Relaxed structures from a DFT study of these cases:
- the reaction O-[C4H12NSi]* + RuCp2 → O-Ru(C5H5)* + [C4H12NSi]C5H5 (RuCp2 = bis(cyclopentadienyl)ruthenium) at a full inhibitor layer of bis(dimethylamino)dimethylsilane (bound by SiMe2(NMe2)2 + H* → SiC4H12N* + C2H7N; 0.7 per nm²) on methylated amorphous SiO2 (a model of SiOCH), with 2.8 Si-CH3 and 1.4 OH per nm²
- the reaction O-H* + RuCp2 → O-Ru(C5H5)* + CpH (RuCp2 = bis(cyclopentadienyl)ruthenium) at a full inhibitor layer of bis(dimethylamino)dimethylsilane (bound by SiMe2(NMe2)2 + H* → SiC4H12N* + C2H7N; 0.7 per nm²) on methylated amorphous SiO2 (a model of SiOCH), with 2.8 Si-CH3 and 1.4 OH per nm²
- bis(cyclopentadienyl)ruthenium adsorbed on a full inhibitor layer of bis(dimethylamino)dimethylsilane (bound by SiMe2(NMe2)2 + H* → SiC4H12N* + C2H7N; 0.7 per nm²) on methylated amorphous SiO2 (a model of SiOCH), with 2.8 Si-CH3 and 1.4 OH per nm²

They can include metastable forms and reference structures, such as a clean host or a free molecule. Learned potentials proposed many of the starting structures, and made any amorphous part.

A slab (C18H41NO56RuSi30), relaxed in r2SCAN+rVV10 with the first 34 atoms held:
147
Lattice="12.0481 0 0 -0.1842 12.0409 0 0 0 27.5" pbc="T T F"
H 6.495 8.504 6
H 1.397 2.37 6.221
H 5.891 4.253 6.189
H 11.44 11.547 6.235
O 0.269 11.591 6.618
O 0.771 2.226 6.933
O 8.161 3.645 7.092
H 10.633 4.226 7.212
Si 6.606 3.958 7.436
Si 6.571 8.685 7.449
Si 0.771 0.764 7.654
O 7.192 10.182 7.743
H 2.94 4.14 7.884
Si 9.444 3.98 8.027
O 5.941 2.668 8.148
O 7.549 7.546 8.092
O 5.076 8.57 8.086
O 2.237 0.405 8.21
O 6.488 5.182 8.481
O 9.145 0.083 8.704
O 11.695 0.874 8.784
O 9.067 5.368 8.81
O 3.884 10.753 8.875
O 9.703 2.679 8.951
Si 7.654 6.183 8.968
Si 7.948 10.878 9
Si 3.326 0.06 9.347
Si 10.2 1.178 9.301
Si 4.285 9.267 9.312
O 8.806 9.659 9.647
O 2.968 8.441 9.835
O 6.863 11.426 10.101
O 5.329 9.28 10.562
O 2.308 11.819 10.685
Si 3.015 4.301 9.329
O 3.017 5.896 9.466
O 4.474 1.163 9.662
Si 5.366 2.515 9.669
O 4.381 3.744 9.99
O 1.798 3.608 10.148
O 7.301 6.47 10.512
Si 2.853 7.024 10.58
O 6.536 2.633 10.808
O 10.326 1.087 10.903
Si 9.205 9.484 11.214
O 1.411 6.787 11.292
O 11.73 3.26 11.546
O 10.682 10.032 11.486
O 4.136 7.033 11.585
Si 1.302 3.316 11.664
O 9.019 7.97 11.718
Si 7.094 11.468 11.714
Si 10.467 2.333 11.927
O 9.041 3.157 11.869
Si 7.673 7.093 11.949
Si 4.97 8.403 11.92
Si 7.577 2.416 12.035
Si 2.01 0.294 12.134
O 7.931 0.851 12.055
O 8.18 10.356 12.097
O 1.975 1.929 12.202
O 0.318 11.838 12.338
O 6.411 7.969 12.518
O 1.693 4.569 12.649
O 5.868 11.265 12.748
Si 1.163 6.116 12.754
Si 11.437 10.611 12.791
O 3.974 9.248 12.87
O 8 5.953 13.017
O 0.283 9.36 13.287
O 2.749 11.618 13.256
O 10.759 1.817 13.416
O 11.706 6.115 13.362
O 7.067 2.759 13.536
H 9.239 3.894 13.732
O 1.931 7.171 13.743
O 10.41 11.24 13.895
Si 3.352 10.281 13.959
Si 1.135 8.48 14.348
Si 5.967 11.245 14.412
Si 10.312 0.702 14.502
O 9.195 4.288 14.613
Si 8.504 5.772 14.559
H 7.043 9.109 14.737
H 8.276 10.365 14.733
O 8.755 0.992 14.808
O 6.207 0.729 14.933
Si 7.37 1.861 14.904
H 2.867 2.022 14.94
Si 11.288 6.486 14.931
O 9.703 6.83 14.92
O 2.27 9.493 14.889
H 1.133 2.366 14.966
O 4.535 10.701 14.952
C 7.269 10.126 15.064
H 6.244 5.452 15.445
O 0.056 7.856 15.379
C 1.995 2.132 15.593
H 11.532 4.163 15.696
C 7.119 6.042 15.717
H 3.11 6.467 15.747
H 6.822 7.092 15.693
O 11.158 0.916 15.832
C 11.774 5.147 16.096
H 7.239 10.146 16.157
N 1.768 0.9 16.33
H 2.178 2.996 16.253
H 0.795 5.202 16.321
H 3.818 0.481 16.495
C 7.249 2.773 16.49
H 6.352 3.392 16.535
C 3.735 6.483 16.626
H 8.119 3.394 16.685
H 7.382 5.807 16.749
H 4.28 8.647 16.808
Si 0.209 0.617 17.013
H 11.238 5.265 17.042
H 0.483 10.218 16.967
C 2.929 0.532 17.129
C 4.366 7.637 17.183
H 7.171 2.02 17.279
H 3.795 4.33 17.25
C 4.104 5.351 17.418
H 10.901 10.567 17.547
C -0.105 10.897 17.587
H 2.604 11.586 17.577
H 3.136 1.254 17.937
H 0.32 7.56 17.929
H 11.85 2.835 18.011
C 5.126 7.218 18.319
C 11.842 1.808 18.385
C 4.964 5.805 18.464
H 0.226 10.785 18.621
Ru 3.028 6.771 18.672
H 10.851 1.614 18.802
C 0.923 7.323 18.792
H 0.651 5.11 19.043
H 5.72 7.857 18.955
H 0.518 1.743 19.201
H 5.418 5.189 19.226
H 1.787 9.312 19.349
C 1.103 6.031 19.378
C 1.701 8.255 19.545
C 1.99 6.167 20.489
C 2.36 7.542 20.593
H 2.321 5.371 21.137
H 3.021 7.969 21.332

A slab (C18H41NO56RuSi30), relaxed in r2SCAN+rVV10 with the first 34 atoms held:
147
Lattice="12.0481 0 0 -0.1842 12.0409 0 0 0 27.5" pbc="T T F"
H 6.495 8.504 6
H 1.397 2.37 6.221
H 5.891 4.253 6.189
H 11.44 11.547 6.235
O 0.269 11.591 6.618
O 0.771 2.226 6.933
O 8.161 3.645 7.092
H 10.633 4.226 7.212
Si 6.606 3.958 7.436
Si 6.571 8.685 7.449
Si 0.771 0.764 7.654
O 7.192 10.182 7.743
H 2.94 4.14 7.884
Si 9.444 3.98 8.027
O 5.941 2.668 8.148
O 7.549 7.546 8.092
O 5.076 8.57 8.086
O 2.237 0.405 8.21
O 6.488 5.182 8.481
O 9.145 0.083 8.704
O 11.695 0.874 8.784
O 9.067 5.368 8.81
O 3.884 10.753 8.875
O 9.703 2.679 8.951
Si 7.654 6.183 8.968
Si 7.948 10.878 9
Si 3.326 0.06 9.347
Si 10.2 1.178 9.301
Si 4.285 9.267 9.312
O 8.806 9.659 9.647
O 2.968 8.441 9.835
O 6.863 11.426 10.101
O 5.329 9.28 10.562
O 2.308 11.819 10.685
Si 3.022 4.299 9.33
O 3.028 5.894 9.463
O 4.474 1.162 9.662
Si 5.37 2.512 9.671
O 4.387 3.742 9.992
O 1.805 3.605 10.15
O 7.299 6.466 10.512
Si 2.855 7.022 10.575
O 6.537 2.62 10.813
O 10.327 1.087 10.903
Si 9.199 9.478 11.213
O 1.41 6.785 11.274
O 11.73 3.262 11.539
O 10.677 10.027 11.479
O 4.134 7.035 11.586
Si 1.301 3.318 11.664
O 9.018 7.964 11.717
Si 7.092 11.467 11.716
Si 10.468 2.336 11.923
O 9.041 3.156 11.863
Si 7.673 7.087 11.949
Si 4.971 8.402 11.92
Si 7.582 2.409 12.039
Si 2.001 0.294 12.13
O 7.94 0.844 12.065
O 8.169 10.344 12.097
O 1.97 1.93 12.21
O 0.308 11.84 12.332
O 6.411 7.963 12.518
O 1.689 4.575 12.645
Si 1.156 6.123 12.738
O 5.862 11.276 12.749
Si 11.424 10.614 12.784
O 3.984 9.25 12.876
O 8 5.947 13.018
O 11.695 6.132 13.331
O 0.269 9.371 13.297
O 2.726 11.611 13.26
O 10.759 1.825 13.414
O 7.081 2.755 13.542
H 9.237 3.889 13.748
O 1.923 7.181 13.725
O 10.383 11.247 13.87
Si 3.351 10.28 13.959
Si 1.125 8.482 14.347
Si 5.96 11.253 14.416
Si 10.326 0.704 14.5
O 9.18 4.285 14.628
Si 8.501 5.774 14.561
H 7.052 9.114 14.68
H 8.265 10.384 14.761
O 6.232 0.731 14.943
O 8.785 1.017 14.857
Si 7.385 1.87 14.918
H 1.238 2.017 14.898
Si 11.29 6.473 14.911
O 9.707 6.824 14.917
O 2.265 9.491 14.887
O 4.519 10.731 14.955
C 7.253 10.118 15.055
H 6.237 5.482 15.435
O 0.055 7.84 15.375
H 2.847 1.589 15.516
H 2.252 3.256 15.63
H 11.622 4.126 15.561
C 1.951 2.202 15.701
C 7.117 6.06 15.717
H 3.164 6.702 15.689
H 6.832 7.114 15.7
O 11.254 0.859 15.78
C 11.792 5.097 16.024
H 7.194 10.093 16.147
H 0.801 5.188 16.294
C 7.236 2.791 16.497
H 6.342 3.415 16.519
C 3.753 6.642 16.591
H 8.104 3.41 16.707
H 7.371 5.813 16.748
H 3.895 4.436 16.942
N 1.348 1.924 16.987
H 11.216 5.126 16.952
H 0.897 10.759 16.998
H 4.193 8.785 17.053
Si 12.022 0.923 17.224
H 7.136 2.044 17.29
C 4.144 5.439 17.254
C 4.311 7.743 17.309
C 0.238 11.229 17.732
H 0.219 7.29 17.872
H 11.404 10.595 17.852
H 3.187 1.596 17.99
C 2.246 2.156 18.101
H 10.51 2.65 18.097
H 2.496 3.22 18.2
C 4.946 5.793 18.381
C 5.049 7.218 18.414
C 10.872 1.689 18.469
Ru 2.962 6.646 18.631
H 10.006 1.047 18.653
C 0.816 7.033 18.733
H 0.767 11.241 18.689
H 0.702 4.795 18.816
H 1.787 1.842 19.043
H 5.401 5.106 19.079
H 5.591 7.796 19.147
C 1.077 5.719 19.229
H 11.358 1.865 19.432
H 1.503 9.035 19.448
C 1.503 7.964 19.569
C 1.927 5.839 20.371
C 2.191 7.227 20.581
H 2.305 5.024 20.969
H 2.803 7.644 21.366

A slab (C18H41NO56RuSi30), relaxed in r2SCAN+rVV10 with the first 34 atoms held:
147
Lattice="12.0481 0 0 -0.1842 12.0409 0 0 0 27.5" pbc="T T F"
H 6.495 8.504 6
H 1.397 2.37 6.221
H 5.891 4.253 6.189
H 11.44 11.547 6.235
O 0.269 11.591 6.618
O 0.771 2.226 6.933
O 8.161 3.645 7.092
H 10.633 4.226 7.212
Si 6.606 3.958 7.436
Si 6.571 8.685 7.449
Si 0.771 0.764 7.654
O 7.192 10.182 7.743
H 2.94 4.14 7.884
Si 9.444 3.98 8.027
O 5.941 2.668 8.148
O 7.549 7.546 8.092
O 5.076 8.57 8.086
O 2.237 0.405 8.21
O 6.488 5.182 8.481
O 9.145 0.083 8.704
O 11.695 0.874 8.784
O 9.067 5.368 8.81
O 3.884 10.753 8.875
O 9.703 2.679 8.951
Si 7.654 6.183 8.968
Si 7.948 10.878 9
Si 3.326 0.06 9.347
Si 10.2 1.178 9.301
Si 4.285 9.267 9.312
O 8.806 9.659 9.647
O 2.968 8.441 9.835
O 6.863 11.426 10.101
O 5.329 9.28 10.562
O 2.308 11.819 10.685
Si 3.018 4.3 9.33
O 3.015 5.895 9.469
O 4.472 1.164 9.662
Si 5.367 2.514 9.67
O 4.386 3.747 9.989
O 1.804 3.6 10.148
O 7.304 6.465 10.515
Si 2.848 7.024 10.58
O 6.531 2.624 10.815
O 10.324 1.088 10.903
Si 9.2 9.482 11.214
O 1.401 6.792 11.284
O 11.728 3.265 11.528
O 10.676 10.036 11.48
O 4.131 7.035 11.587
Si 1.298 3.318 11.662
O 9.022 7.968 11.719
Si 7.093 11.471 11.716
O 9.036 3.165 11.847
Si 10.462 2.344 11.914
Si 4.972 8.401 11.92
Si 7.582 2.416 12.037
Si 7.679 7.087 11.951
Si 2.002 0.299 12.13
O 7.936 0.849 12.066
O 8.17 10.349 12.098
O 1.971 1.934 12.213
O 0.307 11.851 12.325
O 6.411 7.959 12.517
O 1.683 4.577 12.643
Si 1.149 6.122 12.747
O 5.863 11.274 12.748
Si 11.425 10.626 12.783
O 3.984 9.252 12.874
O 8.015 5.949 13.022
O 0.277 9.381 13.285
O 2.729 11.616 13.26
O 10.745 1.843 13.407
O 11.694 6.12 13.36
O 7.091 2.762 13.544
O 1.918 7.181 13.731
H 9.26 3.886 13.777
O 10.394 11.26 13.878
Si 3.354 10.284 13.957
Si 1.126 8.491 14.338
Si 5.966 11.254 14.413
Si 10.336 0.725 14.502
Si 8.499 5.774 14.571
O 9.192 4.291 14.65
H 7.074 9.12 14.683
H 8.275 10.402 14.764
O 6.234 0.733 14.936
O 8.788 1.02 14.866
Si 7.388 1.873 14.919
Si 11.287 6.489 14.933
O 9.701 6.828 14.938
O 2.269 9.494 14.883
O 4.525 10.727 14.954
C 7.265 10.127 15.056
H 6.225 5.465 15.408
O 0.043 7.872 15.367
H 11.624 4.166 15.689
C 7.092 6.057 15.701
H 3.166 6.755 15.708
H 6.795 7.107 15.658
O 11.28 0.919 15.77
H 2.684 0.542 16.054
C 11.811 5.16 16.096
H 7.204 10.103 16.147
H 0.826 5.266 16.332
C 7.216 2.794 16.496
H 6.318 3.412 16.502
C 3.753 6.711 16.613
H 8.077 3.418 16.721
H 7.324 5.833 16.743
H 1.985 2.815 16.828
H 4.471 8.818 16.847
H 11.814 10.17 16.921
H 1.864 11.166 16.904
C 2.361 0.16 17.034
H 11.261 5.249 17.037
H 3.603 4.555 17.203
C 4.457 7.801 17.211
Si 11.698 0.57 17.335
H 7.105 2.049 17.287
H 10.162 10.571 17.342
C 3.992 5.542 17.4
N 1.295 0.964 17.61
C 11.206 10.796 17.578
H 3.24 0.165 17.689
C 1.708 2.344 17.783
H 0.251 7.618 17.792
H 10.61 2.663 18.095
H 0.91 2.938 18.23
H 9.574 1.265 18.336
C 10.606 1.619 18.413
H 2.579 2.401 18.446
C 5.133 7.303 18.369
C 4.847 5.908 18.485
Ru 2.991 7.04 18.631
H 11.39 10.48 18.606
C 0.865 7.534 18.675
H 1.655 9.616 18.925
H 5.753 7.879 19.039
H 5.212 5.245 19.255
H 0.667 5.376 19.251
C 1.611 8.595 19.274
C 1.089 6.351 19.445
H 10.898 1.577 19.464
C 2.291 8.07 20.415
C 1.97 6.682 20.52
H 2.934 8.625 21.081
H 2.327 6.005 21.28

A slab (C8H31NO56Si30), relaxed in r2SCAN+rVV10 with the first 34 atoms held:
126
Lattice="12.0481 0 0 -0.1842 12.0409 0 0 0 27.5" pbc="T T F"
H 6.495 8.504 6
H 1.397 2.37 6.221
H 5.891 4.253 6.189
H 11.44 11.547 6.235
O 0.269 11.591 6.618
O 0.771 2.226 6.933
O 8.161 3.645 7.092
H 10.633 4.226 7.212
Si 6.606 3.958 7.436
Si 6.571 8.685 7.449
Si 0.771 0.764 7.654
O 7.192 10.182 7.743
H 2.94 4.14 7.884
Si 9.444 3.98 8.027
O 5.941 2.668 8.148
O 7.549 7.546 8.092
O 5.076 8.57 8.086
O 2.237 0.405 8.21
O 6.488 5.182 8.481
O 9.145 0.083 8.704
O 11.695 0.874 8.784
O 9.067 5.368 8.81
O 3.884 10.753 8.875
O 9.703 2.679 8.951
Si 7.654 6.183 8.968
Si 7.948 10.878 9
Si 3.326 0.06 9.347
Si 10.2 1.178 9.301
Si 4.285 9.267 9.312
O 8.806 9.659 9.647
O 2.968 8.441 9.835
O 6.863 11.426 10.101
O 5.329 9.28 10.562
O 2.308 11.819 10.685
Si 3.013 4.3 9.33
O 3.009 5.895 9.467
O 4.473 1.164 9.663
Si 5.365 2.516 9.669
O 4.38 3.746 9.99
O 1.798 3.605 10.151
O 7.306 6.468 10.515
Si 2.849 7.024 10.581
O 6.535 2.634 10.807
O 10.325 1.088 10.904
Si 9.207 9.486 11.213
O 1.41 6.788 11.298
O 11.728 3.258 11.548
O 10.683 10.037 11.485
O 4.137 7.03 11.581
Si 1.3 3.314 11.666
O 9.02 7.973 11.721
Si 7.095 11.468 11.713
Si 10.467 2.331 11.931
O 9.041 3.156 11.878
Si 7.674 7.098 11.95
Si 4.967 8.402 11.917
Si 7.576 2.415 12.035
Si 2.015 0.294 12.136
O 7.93 0.851 12.054
O 8.182 10.357 12.097
O 1.975 1.929 12.206
O 0.326 11.834 12.348
O 6.408 7.971 12.518
O 1.688 4.568 12.651
O 5.868 11.263 12.743
Si 1.161 6.116 12.761
Si 11.441 10.607 12.793
O 3.968 9.245 12.863
O 7.997 5.966 13.031
O 0.28 9.349 13.282
O 2.761 11.622 13.256
O 10.763 1.813 13.419
O 11.702 6.119 13.369
O 7.061 2.754 13.536
H 9.214 3.893 13.735
O 1.934 7.165 13.75
O 10.417 11.237 13.9
Si 3.355 10.279 13.957
Si 1.139 8.477 14.346
Si 5.972 11.238 14.407
Si 10.315 0.699 14.505
O 9.168 4.283 14.619
Si 8.498 5.775 14.57
H 7.072 9.114 14.723
H 8.29 10.382 14.711
O 8.755 0.987 14.802
O 6.206 0.722 14.932
Si 7.369 1.852 14.899
H 2.841 2.056 14.923
Si 11.293 6.49 14.941
O 9.702 6.818 14.948
O 2.265 9.499 14.884
O 4.546 10.684 14.946
C 7.288 10.132 15.05
H 1.126 2.461 15.059
H 6.236 5.443 15.442
O 0.06 7.86 15.383
C 2.007 2.155 15.626
C 7.099 6.046 15.728
H 6.801 7.096 15.693
O 11.143 0.917 15.847
H 11.367 4.193 15.814
H 0.841 5.06 16.103
C 11.8 5.152 16.096
H 7.266 10.154 16.143
N 1.767 0.885 16.294
H 2.26 2.964 16.332
H 3.822 0.485 16.404
C 7.249 2.752 16.492
H 6.33 3.336 16.554
H 8.101 3.399 16.681
H 7.365 5.811 16.759
H 0.275 10.185 16.805
C 2.937 0.445 17.043
Si 0.22 0.603 17.002
H 11.484 5.393 17.114
H 7.207 1.991 17.276
H 2.632 11.453 17.372
C -0.093 10.88 17.56
H 10.909 10.633 17.759
H 3.139 1.073 17.927
H 11.919 2.812 18.059
C 11.886 1.775 18.4
H 0.466 10.699 18.481
H 10.892 1.593 18.817
H 0.562 1.667 19.211

A slab (C18H41NO56RuSi30), relaxed in r2SCAN+rVV10 with the first 34 atoms held:
147
Lattice="12.0481 0 0 -0.1842 12.0409 0 0 0 27.5" pbc="T T F"
H 6.495 8.504 6
H 1.397 2.37 6.221
H 5.891 4.253 6.189
H 11.44 11.547 6.235
O 0.269 11.591 6.618
O 0.771 2.226 6.933
O 8.161 3.645 7.092
H 10.633 4.226 7.212
Si 6.606 3.958 7.436
Si 6.571 8.685 7.449
Si 0.771 0.764 7.654
O 7.192 10.182 7.743
H 2.94 4.14 7.884
Si 9.444 3.98 8.027
O 5.941 2.668 8.148
O 7.549 7.546 8.092
O 5.076 8.57 8.086
O 2.237 0.405 8.21
O 6.488 5.182 8.481
O 9.145 0.083 8.704
O 11.695 0.874 8.784
O 9.067 5.368 8.81
O 3.884 10.753 8.875
O 9.703 2.679 8.951
Si 7.654 6.183 8.968
Si 7.948 10.878 9
Si 3.326 0.06 9.347
Si 10.2 1.178 9.301
Si 4.285 9.267 9.312
O 8.806 9.659 9.647
O 2.968 8.441 9.835
O 6.863 11.426 10.101
O 5.329 9.28 10.562
O 2.308 11.819 10.685
Si 3.024 4.285 9.318
O 3.059 5.882 9.434
O 4.475 1.159 9.663
Si 5.365 2.513 9.662
O 4.379 3.735 9.996
O 1.805 3.559 10.106
O 7.325 6.39 10.546
Si 2.868 7.009 10.54
O 6.541 2.652 10.774
O 10.35 1.102 10.904
O 1.404 6.75 11.189
Si 9.181 9.472 11.213
O 11.755 3.277 11.547
O 10.661 9.998 11.515
Si 1.324 3.287 11.631
O 4.125 7.031 11.579
O 9.057 3.201 11.728
O 9.003 7.95 11.663
Si 7.096 11.498 11.728
Si 10.459 2.383 11.9
Si 4.98 8.39 11.912
O 7.922 0.894 12.031
Si 7.617 2.478 11.971
Si 7.699 7.037 11.984
Si 1.961 0.263 12.121
O 8.162 10.358 12.101
O 1.947 1.894 12.209
O 0.28 11.788 12.339
O 6.409 7.927 12.507
O 1.806 4.547 12.566
Si 1.204 6.068 12.644
Si 11.377 10.593 12.831
O 5.903 11.306 12.819
O 4.018 9.256 12.886
O 8.085 6.037 13.182
O 11.752 5.975 13.237
O 2.668 11.56 13.243
O 10.694 1.871 13.407
O 0.142 9.328 13.432
O 7.13 2.894 13.46
O 1.926 7.156 13.626
O 10.338 11.276 13.888
Si 3.294 10.246 13.952
H 9.935 8.341 14.099
H 8.281 8.908 14.162
H 5.387 5.46 14.329
Si 1.078 8.367 14.345
Si 10.218 0.742 14.457
Si 5.842 11.444 14.476
O 8.646 0.995 14.728
Si 8.534 6.481 14.734
H 5.037 8.091 14.735
C 9.002 8.27 14.659
Si 7.337 1.986 14.817
O 6.05 0.98 14.858
Si 11.537 6.04 14.881
O 2.233 9.394 14.858
O 4.412 10.821 14.952
O 9.978 5.772 15.131
C 4.833 5.901 15.144
O 0.074 7.548 15.343
H 8.08 10.661 15.293
H 1.467 1.817 15.373
C 4.694 7.302 15.378
H 0.063 3.753 15.492
H 1.515 4.772 15.525
C 7.033 10.538 15.538
H 3.037 1.041 15.608
H 6.793 9.476 15.586
H 9.195 8.667 15.656
O 11.042 0.966 15.814
C 0.45 4.738 15.76
O 7.49 5.97 15.794
C 2.104 1.322 16.107
C 4.258 5.184 16.219
H 8.347 3.604 16.34
H 4.202 4.111 16.315
C 7.461 2.967 16.35
H 6.611 3.63 16.505
H 6.861 10.956 16.537
N 1.442 0.137 16.635
C 4.008 7.458 16.615
H 11.177 9.901 16.553
H 0.34 4.859 16.841
H 2.354 2.057 16.893
Ru 5.908 6.49 17.014
H 3.056 11.163 16.998
Si 11.822 0.247 17.066
C 3.756 6.153 17.147
H 3.717 8.4 17.056
H 7.532 2.271 17.191
C 10.945 10.589 17.369
H 9.855 10.655 17.447
H 8.922 6.323 17.543
C 2.129 11.418 17.518
H 7.742 8.734 17.6
H 1.646 10.485 17.816
C 7.391 7.805 18.028
H 3.24 5.934 18.069
H 11.882 2.373 18.314
H 11.308 10.146 18.299
C 8.287 6.633 18.37
H 2.4 11.974 18.432
C 11.533 1.36 18.533
C 7.186 5.636 18.658
H 10.471 1.425 18.783
H 7.344 4.574 18.785
C 6.186 7.696 18.764
H 5.478 8.485 18.971
C 6.059 6.322 19.158
H 8.925 6.829 19.248
H 0.016 1.006 19.42
H 5.231 5.896 19.706

A slab (C13H35NO56RuSi30), relaxed in r2SCAN+rVV10 with the first 34 atoms held:
136
Lattice="12.0481 0 0 -0.1842 12.0409 0 0 0 27.5" pbc="T T F"
H 6.495 8.504 6
H 1.397 2.37 6.221
H 5.891 4.253 6.189
H 11.44 11.547 6.235
O 0.269 11.591 6.618
O 0.771 2.226 6.933
O 8.161 3.645 7.092
H 10.633 4.226 7.212
Si 6.606 3.958 7.436
Si 6.571 8.685 7.449
Si 0.771 0.764 7.654
O 7.192 10.182 7.743
H 2.94 4.14 7.884
Si 9.444 3.98 8.027
O 5.941 2.668 8.148
O 7.549 7.546 8.092
O 5.076 8.57 8.086
O 2.237 0.405 8.21
O 6.488 5.182 8.481
O 9.145 0.083 8.704
O 11.695 0.874 8.784
O 9.067 5.368 8.81
O 3.884 10.753 8.875
O 9.703 2.679 8.951
Si 7.654 6.183 8.968
Si 7.948 10.878 9
Si 3.326 0.06 9.347
Si 10.2 1.178 9.301
Si 4.285 9.267 9.312
O 8.806 9.659 9.647
O 2.968 8.441 9.835
O 6.863 11.426 10.101
O 5.329 9.28 10.562
O 2.308 11.819 10.685
Si 3.03 4.282 9.318
O 3.071 5.879 9.435
O 4.476 1.159 9.663
Si 5.367 2.51 9.661
O 4.386 3.736 10.001
O 1.816 3.545 10.103
O 7.32 6.383 10.541
Si 2.864 7.008 10.537
O 6.545 2.647 10.773
O 10.348 1.098 10.904
O 1.39 6.741 11.16
Si 9.182 9.478 11.213
O 11.763 3.262 11.535
O 10.658 10.006 11.53
Si 1.331 3.278 11.628
O 4.12 7.036 11.58
O 9.012 7.949 11.641
O 9.063 3.202 11.724
Si 7.094 11.502 11.73
Si 10.464 2.38 11.899
Si 4.994 8.384 11.919
O 7.934 0.893 12.033
Si 7.626 2.475 11.964
Si 7.713 7.034 11.966
Si 1.964 0.255 12.126
O 8.15 10.351 12.1
O 1.964 1.891 12.217
O 0.273 11.805 12.342
O 1.793 4.552 12.549
O 6.424 7.911 12.498
Si 1.177 6.069 12.62
Si 11.372 10.611 12.844
O 5.899 11.341 12.825
O 4.067 9.234 12.936
O 8.132 6.026 13.144
H 4.613 4.976 13.227
O 11.731 5.967 13.227
O 2.66 11.521 13.235
O 10.695 1.885 13.411
O 7.131 2.896 13.451
O 0.143 9.362 13.465
O 1.896 7.176 13.579
O 10.323 11.298 13.888
Si 3.31 10.231 13.972
H 9.991 8.364 14.096
H 8.329 8.922 14.112
C 4.363 5.023 14.277
Si 1.075 8.37 14.349
Si 10.222 0.76 14.468
Si 5.842 11.456 14.487
C 9.04 8.284 14.623
O 8.652 1.031 14.749
Si 8.568 6.504 14.681
H 4.386 7.234 14.72
Si 7.339 2.007 14.816
H 4.13 2.859 14.826
O 6.065 0.994 14.893
Si 11.537 6.027 14.879
O 2.261 9.357 14.87
O 4.403 10.863 14.963
C 4.097 3.896 15.127
O 9.973 5.775 15.138
C 4.262 6.221 15.068
O 0.079 7.533 15.337
H 8.083 10.65 15.25
H 1.514 1.716 15.446
H 0.004 3.731 15.484
H 1.488 4.7 15.465
H 6.798 9.458 15.52
C 7.04 10.521 15.51
H 9.192 8.667 15.633
H 3.044 0.873 15.731
C 0.432 4.705 15.736
O 7.447 6.069 15.713
O 11.045 0.973 15.825
Ru 5.787 5.015 15.788
C 2.101 1.18 16.194
H 8.223 3.848 16.233
C 7.491 3.044 16.331
C 3.854 4.382 16.442
C 3.969 5.814 16.415
H 6.887 10.899 16.527
H 11.05 9.88 16.554
N 1.38 0.009 16.669
H 6.504 3.425 16.715
H 0.365 4.834 16.819
H 2.344 1.887 17.005
Si 11.766 0.2 17.088
H 2.941 10.95 17.059
H 7.821 2.399 17.152
H 3.664 3.783 17.319
H 3.865 6.472 17.266
C 10.808 10.575 17.361
H 9.719 10.672 17.403
C 2.015 11.239 17.561
H 1.488 10.324 17.835
H 11.897 2.319 18.344
H 11.126 10.121 18.302
H 2.289 11.771 18.487
C 11.513 1.318 18.556
H 10.455 1.418 18.809
H 12.031 0.941 19.442
